Relaxed structures from a DFT study of gaseous CuCp(thf); name: (cyclopentadienyl)(tetrahydrofuran)copper

They can include metastable forms and fragments. An ion may have rearranged or come apart. Learned potentials proposed many of the starting structures.

The neutral form of CuCp(thf) (9 C, 1 Cu, 13 H and 1 O atoms, singlet), relaxed in ωB97X-D3(BJ):
24
pbc="F F F"
Cu 0.18 -1.307 0.348
C 1.33 0.549 1.673
C 2.276 0.075 0.732
C 2.358 -1.339 0.851
C 1.455 -1.747 1.893
C 0.808 -0.562 2.386
H 1.045 1.593 1.826
H 2.849 0.688 0.033
H 3.046 -1.992 0.313
H 1.381 -2.747 2.324
H 0.106 -0.521 3.221
C -0.621 1.397 -1.477
C -1.785 1.245 -0.468
C -2.258 -0.194 -0.674
O -1.081 -0.898 -1.125
C -0.466 -0.005 -2.082
H -0.832 2.143 -2.258
H 0.301 1.692 -0.958
H -2.597 1.967 -0.634
H -1.414 1.371 0.56
H -2.622 -0.696 0.231
H -3.022 -0.27 -1.468
H -1.012 -0.108 -3.035
H 0.574 -0.33 -2.215

The cation of CuCp(thf) (9 C, 1 Cu, 13 H and 1 O atoms, charge +1, doublet), relaxed in ωB97X-D3(BJ):
24
pbc="F F F"
Cu 0.815 -0.39 0.559
C 2.514 -0.143 1.918
C 2.926 -0.957 0.828
C 2.131 -2.125 0.862
C 1.242 -2.056 2.028
C 1.479 -0.852 2.67
H 2.926 0.834 2.179
H 3.71 -0.725 0.108
H 2.187 -2.962 0.162
H 0.536 -2.831 2.328
H 0.996 -0.487 3.577
C -1.677 1.683 -2.129
C -2.716 0.867 -1.352
C -1.969 0.503 -0.08
O -0.57 0.386 -0.5
C -0.386 0.932 -1.848
H -1.891 1.738 -3.205
H -1.618 2.711 -1.739
H -2.994 -0.042 -1.909
H -3.634 1.431 -1.139
H -2.02 1.297 0.682
H -2.266 -0.457 0.364
H -0.234 0.082 -2.532
H 0.514 1.562 -1.832

The anion of CuCp(thf) (9 C, 1 Cu, 13 H and 1 O atoms, charge -1, doublet), relaxed in ωB97X-D3(BJ):
24
pbc="F F F"
Cu 0.012 -1.061 2.526
C -0.823 -2.509 0.969
C -0.97 -1.434 0.05
C -1.982 -0.573 0.538
C -2.471 -1.1 1.758
C -1.76 -2.304 2.033
H -0.169 -3.376 0.846
H -0.398 -1.302 -0.871
H -2.314 0.359 0.071
H -3.252 -0.662 2.383
H -1.954 -2.992 2.86
C 2.008 0.932 -0.315
C 0.792 1.874 -0.171
C 0.2 1.908 -1.585
O 1.286 1.617 -2.465
C 2.023 0.586 -1.812
H 2.939 1.437 -0.017
H 1.894 0.036 0.316
H 0.072 1.493 0.569
H 1.108 2.882 0.142
H -0.588 1.139 -1.695
H -0.217 2.884 -1.878
H 3.029 0.559 -2.259
H 1.534 -0.391 -1.993
